Relaxed structures from a DFT study of a free-standing (001) film of 6 cation layers cut from monoclinic (P21/c) Hf0.5Zr0.5O2; Hf and Zr in alternate planes, with 2 × (O added as a peroxide) on each face per 27 Å² cell

They can include metastable forms, forms that only their symmetry keeps from distorting, and reference structures, such as a clean host or a free molecule. Many lattices were held, and may come from another functional. Learned potentials proposed many of the starting structures, and made any amorphous part.

A film (6 Hf, 28 O and 6 Zr atoms), relaxed in r2SCAN+rVV10:
40
Lattice="5.1087 0 0 0 5.2076 0 0 0 30.7" pbc="T T F"
O 2.248 4.36 7.022
O 3.688 2.001 7.625
O 4.758 0.953 7.689
O 1.299 4.142 8.134
Hf 2.946 0.222 8.581
Zr 0.102 2.642 8.966
O 1.688 1.487 9.468
O 3.673 3.942 9.844
O 4.101 1.306 10.293
O 0.921 3.555 10.774
Hf 2.557 2.379 11.218
Zr 4.823 4.979 11.579
O 1.331 0.982 12.027
O 3.238 3.888 12.542
O 3.676 1.332 12.869
O 0.497 4.242 13.447
Hf 2.15 0.217 13.835
Zr 4.384 2.813 14.23
O 0.921 1.623 14.631
O 2.809 3.919 15.192
O 3.261 1.262 15.493
O 0.067 3.538 16.092
Hf 1.72 2.369 16.464
Zr 3.955 4.974 16.862
O 0.497 0.961 17.266
O 2.391 3.862 17.818
O 2.832 1.309 18.142
O 4.758 4.24 18.7
Hf 1.286 0.213 19.115
Zr 3.538 2.812 19.478
O 0.075 1.629 19.916
O 1.955 3.876 20.394
O 2.397 1.219 20.848
O 4.383 3.673 21.259
Hf 0.892 2.545 21.686
Zr 3.151 4.958 22.175
O 4.849 1.034 22.542
O 1.314 4.172 23.028
O 2.389 3.129 23.063
O 3.927 0.856 23.678
